Relaxed structures from a DFT study of Fe on Si's site at the 30° Shockley partial in Si (Fd-3m)

They can include metastable forms and reference structures, such as a clean host or a free molecule. Learned potentials proposed many of the starting structures, and made any amorphous part.

The defect in the dipole's cell (FeSi575, net moment 4 μB), relaxed in r2SCAN:
576
Lattice="20.5541 -18.8822 0.9265 19.5229 18.8822 -0.7957 0 0 15.3992" pbc="T T T"
Si 11.999 9.03 -0.313
Si 27.564 9.824 -0.269
Si 25.383 6.669 -0.177
Si 25.36 9.018 -0.187
Si 14.237 9.811 -0.199
Si 14.258 12.179 -0.178
Si 16.55 3.535 -0.081
Si 23.227 3.528 -0.071
Si 16.501 5.891 -0.149
Si 23.173 5.881 -0.125
Si 18.727 6.667 -0.122
Si 18.708 9.024 -0.137
Si 20.931 9.806 -0.135
Si 20.938 12.163 -0.106
Si 23.158 12.948 -0.133
Si 16.501 12.954 -0.115
Si 23.193 15.305 -0.068
Si 21.02 2.739 -0.044
Si 16.558 15.313 -0.043
Si 18.801 16.107 -0.019
Si 12.378 -0.41 0.14
Si 18.914 -0.398 0.088
Si 14.55 0.392 0.069
Si 21.119 0.385 0.066
Si 19.048 -2.752 0.189
Si 12.419 -2.777 0.265
Si 25.758 -2.748 0.258
Si 28.088 -6.661 0.41
Si 10.284 -6.035 0.433
Si 10.281 -3.727 0.434
Si 30.328 -3.444 0.447
Si 30.323 -5.836 0.508
Si 8.045 -6.727 0.553
Si 5.877 -2.776 0.669
Si 32.599 -2.716 0.83
Si 5.953 -0.397 0.846
Si 3.788 0.402 0.933
Si 39.551 -0.408 1.063
Si 37.36 0.398 1.117
Si 4.069 2.753 1.15
Si 6.335 3.527 1.24
Si 32.82 -0.375 1.281
Si 6.381 5.892 1.317
Si 33.115 3.608 1.43
Si 33.134 5.947 1.475
Si 8.629 6.647 1.518
Si 28.701 6.716 1.606
Si 28.684 9.054 1.626
Si 10.878 9.841 1.582
Si 9.185 -0.625 1.715
Si 10.951 2.694 1.681
Si 30.907 2.873 1.651
Si 13.138 5.88 1.682
Si 26.506 5.894 1.736
Si 15.36 9.032 1.74
Si 24.254 9.798 1.749
Si 13.174 3.517 1.763
Si 26.549 3.541 1.788
Si 19.844 5.88 1.812
Si 15.369 6.67 1.761
Si 22.061 6.662 1.801
Si 22.038 9.016 1.787
Si 17.592 9.81 1.785
Si 24.253 12.147 1.774
Si 17.607 12.17 1.813
Si 19.836 12.953 1.828
Si 28.829 -0.38 1.945
Si 24.478 0.387 1.942
Si 17.68 2.744 1.866
Si 24.351 2.741 1.854
Si 19.898 3.525 1.87
Si 19.886 15.311 1.899
Si 22.112 16.106 1.881
Si 15.595 -0.398 2.042
Si 22.273 -0.405 1.982
Si 11.245 0.368 2.037
Si 17.801 0.391 2.008
Si 17.964 -16.115 2.091
Si 20.19 -15.32 2.071
Si 20.24 -12.963 2.142
Si 20.177 -3.541 2.123
Si 15.722 -2.751 2.127
Si 22.394 -2.758 2.126
Si 15.822 -12.157 2.197
Si 22.471 -12.182 2.16
Si 15.819 -9.808 2.221
Si 22.483 -9.823 2.199
Si 18.036 -9.027 2.18
Si 18.014 -6.674 2.18
Si 24.706 -6.683 2.233
Si 13.566 -5.904 2.238
Si 20.233 -5.897 2.188
Si 13.524 -3.551 2.191
Si 26.901 -3.53 2.224
Si 11.381 -9.065 2.339
Si 24.717 -9.045 2.255
Si 26.937 -5.893 2.308
Si 9.168 -2.885 2.326
Si 29.125 -2.706 2.303
Si 30.89 0.613 2.263
Si 29.203 -9.853 2.407
Si 11.371 -6.727 2.368
Si 31.449 -6.659 2.467
Si 6.941 -5.958 2.498
Si 6.96 -3.62 2.545
Si 33.698 -5.904 2.664
Si 33.743 -3.539 2.738
Si 7.256 0.364 2.696
Si 36.012 -2.773 2.816
Si 2.716 -0.407 2.855
Si 0.525 0.398 2.908
Si 36.289 -0.418 3.036
Si 34.124 0.383 3.129
Si 7.479 2.704 3.149
Si 34.199 2.764 3.305
Si 32.028 6.716 3.419
Si 9.748 3.433 3.536
Si 29.792 3.715 3.543
Si 9.755 5.824 3.478
Si 29.788 6.023 3.542
Si 11.995 9.031 3.535
Si 11.99 6.65 3.579
Si 27.581 9.808 3.582
Si 14.318 2.737 3.73
Si 27.653 2.766 3.714
Si 16.496 5.884 3.702
Si 23.183 5.88 3.723
Si 18.722 6.665 3.729
Si 25.394 6.672 3.67
Si 18.708 9.023 3.712
Si 25.368 9.022 3.663
Si 14.233 9.815 3.652
Si 20.931 9.807 3.715
Si 14.252 12.185 3.676
Si 20.944 12.165 3.742
Si 16.495 12.956 3.741
Si 23.167 12.95 3.715
Si 27.695 0.398 3.841
Si 21.027 2.738 3.804
Si 16.544 3.527 3.769
Si 23.235 3.525 3.777
Si 16.547 15.315 3.817
Si 23.214 15.308 3.778
Si 18.787 16.107 3.838
Si 18.955 -0.397 3.924
Si 25.523 -0.404 3.916
Si 14.438 0.387 3.95
Si 21.161 0.384 3.904
Si 21.277 -16.117 3.989
Si 16.883 -15.314 4.04
Si 23.525 -15.341 4.007
Si 19.053 -2.753 4.034
Si 12.225 -0.428 4.047
Si 16.917 -12.958 4.103
Si 23.589 -12.99 4.072
Si 19.137 -12.174 4.075
Si 19.14 -9.817 4.101
Si 21.368 -9.051 4.13
Si 14.696 -9.026 4.146
Si 21.347 -6.692 4.125
Si 16.894 -5.886 4.1
Si 23.57 -5.907 4.144
Si 23.522 -3.55 4.074
Si 16.844 -3.535 4.051
Si 12.413 -2.774 4.122
Si 25.741 -2.752 4.111
Si 25.822 -12.194 4.158
Si 12.497 -9.835 4.235
Si 25.843 -9.827 4.192
Si 14.686 -6.677 4.151
Si 28.085 -9.044 4.305
Si 28.086 -6.664 4.26
Si 10.242 -5.915 4.29
Si 10.223 -3.554 4.298
Si 30.342 -3.454 4.291
Si 8.044 -6.727 4.405
Si 30.326 -5.842 4.354
Si 5.917 -2.793 4.511
Si 6.132 -0.432 4.635
Si 32.627 -2.734 4.66
Si 3.925 0.389 4.742
Si 30.933 0.609 4.719
Si 32.986 -0.403 5.028
Si 39.492 -0.406 4.954
Si 37.298 0.397 5.019
Si 4.086 2.753 4.998
Si 6.348 3.517 5.075
Si 6.389 5.885 5.159
Si 33.133 3.612 5.251
Si 33.14 5.949 5.32
Si 30.932 2.862 5.373
Si 8.634 6.645 5.364
Si 10.877 9.843 5.432
Si 10.923 2.681 5.545
Si 13.128 5.87 5.535
Si 28.697 6.72 5.505
Si 28.687 9.057 5.503
Si 13.159 3.502 5.617
Si 26.541 3.542 5.639
Si 26.5 5.896 5.594
Si 15.362 6.662 5.61
Si 22.063 6.662 5.647
Si 15.357 9.025 5.586
Si 22.038 9.015 5.636
Si 17.59 9.805 5.633
Si 24.253 9.796 5.598
Si 24.249 12.145 5.628
Si 28.985 -0.363 5.694
Si 17.684 2.745 5.711
Si 24.344 2.74 5.712
Si 19.901 3.525 5.717
Si 19.846 5.88 5.659
Si 17.611 12.165 5.659
Si 19.84 12.952 5.675
Si 19.894 15.31 5.742
Si 22.122 16.108 5.722
Si 15.63 -0.399 5.848
Si 17.827 0.393 5.827
Si 24.441 0.384 5.837
Si 20.183 -15.319 5.928
Si 22.244 -0.411 5.861
Si 17.955 -16.115 5.95
Si 20.242 -12.961 5.991
Si 15.827 -12.152 6.041
Si 22.483 -12.213 5.991
Si 22.48 -9.876 6.042
Si 18.001 -9.018 6.007
Si 17.998 -6.667 6.028
Si 20.221 -5.908 6.044
Si 13.531 -3.555 6.04
Si 20.168 -3.545 5.975
Si 15.728 -2.752 5.97
Si 22.386 -2.768 5.98
Si 11.089 0.349 5.987
Si 15.794 -9.805 6.06
Si 24.705 -9.055 6.108
Si 24.697 -6.691 6.085
Si 13.572 -5.907 6.083
Si 26.912 -3.521 6.069
Si 29.149 -2.696 6.138
Si 11.386 -9.068 6.17
Si 11.376 -6.731 6.17
Si 26.935 -5.891 6.156
Si 29.206 -9.854 6.254
Si 31.445 -6.656 6.32
Si 9.142 -2.874 6.304
Si 6.935 -5.96 6.353
Si 6.942 -3.623 6.423
Si 33.69 -5.897 6.522
Si 33.73 -3.528 6.603
Si 7.091 0.393 6.649
Si 35.993 -2.763 6.676
Si 2.777 -0.405 6.653
Si 0.585 0.402 6.718
Si 36.154 -0.398 6.932
Si 9.141 -0.622 6.96
Si 33.948 0.425 7.041
Si 7.45 2.723 7.02
Si 34.164 2.789 7.162
Si 9.748 5.83 7.332
Si 32.031 6.716 7.268
Si 9.734 3.442 7.393
Si 29.85 3.541 7.378
Si 29.832 5.903 7.384
Si 11.986 6.65 7.43
Si 11.995 9.03 7.383
Si 27.566 9.824 7.433
Si 25.383 6.668 7.523
Si 25.362 9.018 7.514
Si 14.235 9.811 7.499
Si 14.259 12.179 7.52
Si 27.846 0.411 7.634
Si 14.331 2.737 7.576
Si 27.659 2.759 7.557
Si 16.551 3.533 7.617
Si 23.227 3.527 7.629
Si 16.501 5.889 7.55
Si 23.173 5.88 7.575
Si 18.727 6.667 7.577
Si 18.708 9.024 7.562
Si 20.931 9.806 7.565
Si 20.939 12.163 7.594
Si 23.158 12.949 7.567
Si 16.501 12.954 7.584
Si 23.192 15.305 7.632
Si 25.63 -0.406 7.735
Si 21.019 2.738 7.655
Si 16.559 15.314 7.657
Si 18.801 16.109 7.681
Si 21.291 -16.11 7.833
Si 12.379 -0.411 7.84
Si 18.912 -0.398 7.785
Si 14.55 0.39 7.769
Si 21.118 0.382 7.765
Si 16.869 -15.306 7.893
Si 23.533 -15.324 7.858
Si 23.587 -12.964 7.932
Si 19.154 -12.136 7.917
Si 19.126 -9.764 7.907
Si 23.518 -3.559 7.924
Si 16.835 -3.534 7.906
Si 19.044 -2.751 7.886
Si 16.924 -12.942 7.952
Si 25.83 -12.196 8.005
Si 25.851 -9.828 8.037
Si 14.706 -9.03 8.009
Fe 21.392 -9.044 7.974
Si 14.677 -6.68 8.007
Si 21.298 -6.668 8.011
Si 16.887 -5.887 7.957
Si 23.557 -5.934 8
Si 12.42 -2.778 7.965
Si 25.75 -2.761 7.958
Si 12.492 -9.819 8.091
Si 28.086 -6.663 8.108
Si 10.286 -6.035 8.133
Si 10.282 -3.727 8.134
Si 30.327 -3.444 8.146
Si 28.088 -9.044 8.152
Si 30.322 -5.836 8.206
Si 8.046 -6.727 8.253
Si 5.876 -2.774 8.369
Si 32.598 -2.714 8.528
Si 5.952 -0.393 8.547
Si 3.787 0.409 8.637
Si 39.551 -0.404 8.763
Si 37.362 0.405 8.815
Si 4.066 2.764 8.859
Si 6.335 3.529 8.942
Si 32.821 -0.372 8.98
Si 6.382 5.894 9.019
Si 33.119 3.612 9.129
Si 33.14 5.951 9.173
Si 8.63 6.648 9.22
Si 30.909 2.876 9.35
Si 28.702 6.716 9.306
Si 28.688 9.054 9.328
Si 10.88 9.842 9.281
Si 9.186 -0.625 9.415
Si 10.951 2.694 9.38
Si 13.137 5.881 9.381
Si 26.506 5.894 9.436
Si 15.358 9.031 9.438
Si 24.254 9.798 9.448
Si 13.174 3.517 9.463
Si 26.549 3.541 9.487
Si 19.844 5.879 9.511
Si 15.368 6.669 9.459
Si 22.061 6.662 9.5
Si 22.038 9.016 9.487
Si 17.59 9.81 9.483
Si 24.253 12.147 9.473
Si 17.606 12.17 9.512
Si 19.836 12.954 9.527
Si 28.831 -0.378 9.644
Si 24.479 0.387 9.642
Si 17.68 2.744 9.564
Si 24.351 2.742 9.553
Si 19.898 3.524 9.569
Si 19.886 15.312 9.598
Si 22.111 16.108 9.581
Si 15.595 -0.398 9.743
Si 22.274 -0.403 9.681
Si 11.246 0.368 9.737
Si 17.8 0.392 9.708
Si 17.969 -16.106 9.789
Si 20.194 -15.3 9.767
Si 20.25 -12.936 9.835
Si 22.48 -12.15 9.85
Si 20.167 -3.51 9.832
Si 15.722 -2.751 9.83
Si 22.394 -2.757 9.827
Si 15.831 -12.149 9.894
Si 15.828 -9.8 9.92
Si 22.55 -9.781 9.907
Si 18.052 -9.012 9.87
Si 18.005 -6.662 9.885
Si 24.713 -6.684 9.937
Si 13.567 -5.904 9.941
Si 20.214 -5.859 9.909
Si 13.524 -3.551 9.892
Si 26.903 -3.528 9.924
Si 11.387 -9.065 10.045
Si 24.769 -9.044 9.976
Si 26.942 -5.89 10.008
Si 9.168 -2.885 10.026
Si 29.127 -2.704 10.002
Si 30.892 0.616 9.961
Si 29.206 -9.852 10.107
Si 11.373 -6.727 10.069
Si 31.45 -6.658 10.165
Si 6.941 -5.957 10.198
Si 6.96 -3.618 10.244
Si 33.7 -5.902 10.362
Si 33.744 -3.537 10.436
Si 7.256 0.365 10.395
Si 36.013 -2.77 10.515
Si 2.715 -0.404 10.555
Si 0.525 0.406 10.606
Si 36.291 -0.414 10.734
Si 34.126 0.386 10.828
Si 7.479 2.705 10.85
Si 34.202 2.768 11.004
Si 32.032 6.718 11.118
Si 9.749 3.433 11.237
Si 29.794 3.718 11.241
Si 9.756 5.825 11.179
Si 29.791 6.026 11.241
Si 11.995 9.031 11.235
Si 11.99 6.65 11.279
Si 27.581 9.809 11.282
Si 14.318 2.737 11.429
Si 27.655 2.769 11.414
Si 16.495 5.884 11.401
Si 23.183 5.881 11.422
Si 18.722 6.665 11.428
Si 25.394 6.672 11.37
Si 18.707 9.023 11.41
Si 25.368 9.022 11.362
Si 14.233 9.816 11.351
Si 20.93 9.807 11.414
Si 14.252 12.185 11.375
Si 20.944 12.165 11.441
Si 23.166 12.95 11.413
Si 16.495 12.957 11.44
Si 27.698 0.401 11.541
Si 21.028 2.74 11.503
Si 16.544 3.527 11.469
Si 23.236 3.526 11.476
Si 16.547 15.317 11.516
Si 23.214 15.308 11.476
Si 18.787 16.109 11.537
Si 18.952 -0.386 11.629
Si 25.525 -0.4 11.616
Si 21.161 0.387 11.603
Si 21.276 -16.106 11.686
Si 16.886 -15.308 11.738
Si 23.519 -15.315 11.713
Si 19.048 -2.735 11.745
Si 12.225 -0.428 11.747
Si 14.438 0.388 11.651
Si 16.923 -12.951 11.802
Si 23.579 -12.952 11.784
Si 19.143 -12.162 11.772
Si 19.16 -9.806 11.793
Si 21.386 -9.026 11.811
Si 21.35 -6.671 11.82
Si 16.895 -5.886 11.811
Si 23.578 -5.898 11.842
Si 16.844 -3.534 11.757
Si 23.526 -3.543 11.774
Si 12.413 -2.774 11.823
Si 25.746 -2.747 11.811
Si 25.825 -12.187 11.862
Si 12.51 -9.833 11.939
Si 25.879 -9.822 11.909
Si 14.716 -9.025 11.857
Si 14.688 -6.677 11.856
Si 28.109 -9.039 12.015
Si 28.096 -6.66 11.959
Si 10.243 -5.915 11.99
Si 10.223 -3.554 11.998
Si 30.345 -3.451 11.99
Si 8.044 -6.727 12.105
Si 30.333 -5.839 12.053
Si 5.916 -2.792 12.211
Si 6.131 -0.429 12.334
Si 32.629 -2.732 12.358
Si 3.923 0.394 12.439
Si 30.936 0.612 12.417
Si 32.987 -0.401 12.726
Si 39.492 -0.403 12.652
Si 37.299 0.4 12.719
Si 4.083 2.759 12.696
Si 6.348 3.518 12.776
Si 6.389 5.886 12.861
Si 33.135 3.614 12.95
Si 33.143 5.952 13.019
Si 30.934 2.865 13.071
Si 8.635 6.646 13.066
Si 10.885 9.843 13.137
Si 10.924 2.681 13.245
Si 13.129 5.87 13.235
Si 28.698 6.721 13.204
Si 28.688 9.057 13.202
Si 13.159 3.503 13.317
Si 26.543 3.545 13.339
Si 26.501 5.898 13.293
Si 15.363 6.662 13.31
Si 22.063 6.662 13.346
Si 15.357 9.025 13.286
Si 22.037 9.015 13.334
Si 17.59 9.805 13.333
Si 24.252 9.796 13.297
Si 24.248 12.145 13.327
Si 28.988 -0.358 13.394
Si 17.684 2.749 13.413
Si 24.346 2.744 13.411
Si 19.901 3.526 13.417
Si 19.846 5.881 13.358
Si 17.61 12.165 13.359
Si 19.84 12.952 13.374
Si 19.893 15.31 13.441
Si 22.122 16.106 13.42
Si 15.63 -0.398 13.549
Si 17.825 0.398 13.533
Si 24.444 0.39 13.537
Si 17.955 -16.112 13.649
Si 20.184 -15.313 13.628
Si 22.248 -0.403 13.56
Si 20.238 -12.955 13.693
Si 15.829 -12.152 13.741
Si 22.468 -12.168 13.71
Si 22.49 -9.809 13.75
Si 18.046 -9.023 13.726
Si 18.014 -6.671 13.733
Si 20.231 -5.888 13.737
Si 13.531 -3.555 13.741
Si 20.174 -3.534 13.675
Si 15.727 -2.751 13.673
Si 22.391 -2.755 13.679
Si 11.089 0.349 13.687
Si 15.828 -9.803 13.77
Si 24.726 -9.034 13.803
Si 24.717 -6.671 13.781
Si 13.572 -5.907 13.785
Si 26.919 -3.512 13.769
Si 29.155 -2.69 13.837
Si 11.388 -9.068 13.869
Si 11.376 -6.731 13.87
Si 26.951 -5.88 13.854
Si 29.216 -9.854 13.963
Si 31.447 -6.656 14.021
Si 9.142 -2.874 14.003
Si 6.934 -5.96 14.051
Si 6.942 -3.623 14.122
Si 33.692 -5.896 14.221
Si 33.731 -3.528 14.303
Si 2.777 -0.407 14.349
Si 7.091 0.392 14.349
Si 35.993 -2.763 14.376
Si 0.585 0.399 14.417
Si 36.153 -0.399 14.631
Si 9.141 -0.622 14.659
Si 33.945 0.422 14.741
Si 7.451 2.722 14.719
Si 34.159 2.784 14.862
Si 9.749 5.829 15.032
Si 32.031 6.716 14.967
Si 9.734 3.441 15.092
Si 29.852 3.543 15.078
Si 29.832 5.905 15.084
Si 11.987 6.65 15.13
Si 27.85 0.418 15.334
Si 14.331 2.739 15.275
Si 27.661 2.764 15.256
Si 25.637 -0.398 15.434
Si 21.29 -16.114 15.531
Si 16.862 -15.316 15.594
Si 23.53 -15.323 15.555
Si 23.583 -12.963 15.63
Si 19.133 -12.172 15.627
Si 16.839 -3.537 15.606
Si 23.532 -3.538 15.621
Si 16.91 -12.958 15.655
Si 25.826 -12.194 15.705
Si 19.147 -9.814 15.652
Si 25.846 -9.825 15.74
Si 14.708 -9.032 15.705
Si 21.371 -9.033 15.671
Si 14.681 -6.683 15.706
Si 21.354 -6.676 15.666
Si 16.892 -5.891 15.657
Si 23.581 -5.896 15.69
Si 12.494 -9.819 15.788
Si 28.086 -9.042 15.854
